Relaxed structures from a DFT study of the bcc W(110) / CsCl-type NiAl(110) junction

They can include metastable forms and reference structures, such as a clean host or a free molecule. Learned potentials proposed many of the starting structures, and made any amorphous part.

The stack (20 Al, 20 Ni and 30 W atoms), relaxed in r2SCAN under constraints:
70
Lattice="5.6082 0 0 0 7.9312 0 0 0 33" pbc="T T F"
W 0.935 1.322 6.5
W 3.739 1.322 6.5
W 0 3.966 6.5
W 2.804 3.966 6.5
W 1.869 6.609 6.5
W 4.673 6.609 6.5
W 0 0 8.701
W 2.804 0 8.701
W 1.869 2.644 8.701
W 4.673 2.644 8.701
W 0.935 5.287 8.701
W 3.739 5.287 8.701
W 0.932 1.322 10.912
W 3.736 1.322 10.912
W 0 3.966 10.906
W 2.804 3.966 10.906
W 1.872 6.609 10.912
W 4.676 6.609 10.912
W 0 0 13.105
W 2.804 0 13.105
W 1.871 2.642 13.108
W 4.675 2.642 13.108
W 0.933 5.289 13.108
W 3.737 5.289 13.108
W 0.998 1.348 15.28
W 3.802 1.348 15.28
W 0.001 3.965 15.299
W 2.805 3.965 15.299
W 1.806 6.583 15.28
W 4.61 6.583 15.28
Ni 2.752 2.021 17.541
Ni 5.556 2.021 17.541
Ni 0.056 5.915 17.541
Ni 2.86 5.915 17.541
Al 1.405 0.002 17.579
Al 4.209 0.002 17.579
Al 1.403 3.968 17.599
Al 4.208 3.968 17.599
Ni 0.002 0.003 19.615
Ni 2.806 0.003 19.615
Al 1.389 1.982 19.618
Al 4.193 1.982 19.619
Ni 0.002 3.968 19.627
Ni 2.806 3.968 19.627
Al 1.419 5.955 19.619
Al 4.223 5.955 19.619
Al 1.404 0.003 21.669
Al 4.208 0.003 21.669
Ni 0 1.993 21.682
Ni 2.804 1.993 21.682
Al 1.404 3.969 21.676
Al 4.208 3.969 21.676
Ni 0.004 5.946 21.682
Ni 2.808 5.946 21.682
Ni 0.002 0.004 23.723
Ni 2.806 0.004 23.723
Al 1.404 1.986 23.723
Al 4.208 1.986 23.723
Ni 0.002 3.969 23.723
Ni 2.806 3.969 23.723
Al 1.404 5.952 23.723
Al 4.208 5.952 23.723
Al 1.404 0.004 25.775
Al 4.208 0.004 25.775
Ni 0.002 1.986 25.775
Ni 2.806 1.986 25.775
Al 1.404 3.969 25.775
Al 4.208 3.969 25.775
Ni 0.002 5.952 25.775
Ni 2.806 5.952 25.775

One of the parted halves (30 W atoms), relaxed in r2SCAN with the first 12 atoms held:
30
Lattice="5.6082 0 0 0 7.9312 0 0 0 33" pbc="T T F"
W 0.935 1.322 6.5
W 3.739 1.322 6.5
W 0 3.966 6.5
W 2.804 3.966 6.5
W 1.869 6.609 6.5
W 4.673 6.609 6.5
W 0 0 8.701
W 2.804 0 8.701
W 1.869 2.644 8.701
W 4.673 2.644 8.701
W 0.935 5.287 8.701
W 3.739 5.287 8.701
W 0.935 1.322 10.906
W 3.739 1.322 10.906
W 0 3.965 10.906
W 2.804 3.966 10.906
W 1.869 6.609 10.906
W 4.674 6.609 10.906
W 0 0 13.121
W 1.869 2.643 13.121
W 4.673 2.644 13.121
W 0.934 5.287 13.121
W 3.739 5.287 13.121
W 2.804 7.93 13.121
W 0.934 1.321 15.223
W 3.738 1.321 15.222
W 2.804 3.965 15.222
W 5.607 3.964 15.222
W 1.869 6.609 15.223
W 4.674 6.609 15.222

One of the parted halves (20 Al and 20 Ni atoms), relaxed in r2SCAN with the first 16 atoms held:
40
Lattice="5.6082 0 0 0 7.9312 0 0 0 33" pbc="T T F"
Ni 0.002 0.004 23.723
Ni 2.806 0.004 23.723
Al 1.404 1.986 23.723
Al 4.208 1.986 23.723
Ni 0.002 3.969 23.723
Ni 2.806 3.969 23.723
Al 1.404 5.952 23.723
Al 4.208 5.952 23.723
Al 1.404 0.004 25.775
Al 4.208 0.004 25.775
Ni 0.002 1.986 25.775
Ni 2.806 1.986 25.775
Al 1.404 3.969 25.775
Al 4.208 3.969 25.775
Ni 0.002 5.952 25.775
Ni 2.806 5.952 25.775
Al 1.404 0.001 17.466
Al 4.208 0.001 17.467
Al 1.404 3.967 17.466
Al 4.208 3.967 17.467
Ni 0.002 1.984 17.686
Ni 2.806 1.984 17.686
Ni 0.002 5.949 17.687
Ni 2.806 5.95 17.686
Ni 0.002 0.002 19.638
Ni 2.806 0.002 19.639
Al 1.404 1.985 19.623
Al 4.208 1.984 19.623
Ni 0.002 3.967 19.639
Ni 2.806 3.967 19.639
Al 1.404 5.95 19.623
Al 4.208 5.95 19.623
Al 1.404 0.003 21.678
Al 4.208 0.003 21.678
Ni 0.002 1.986 21.67
Ni 2.806 1.986 21.67
Al 1.404 3.968 21.678
Al 4.208 3.968 21.678
Ni 0.002 5.951 21.67
Ni 2.806 5.951 21.67
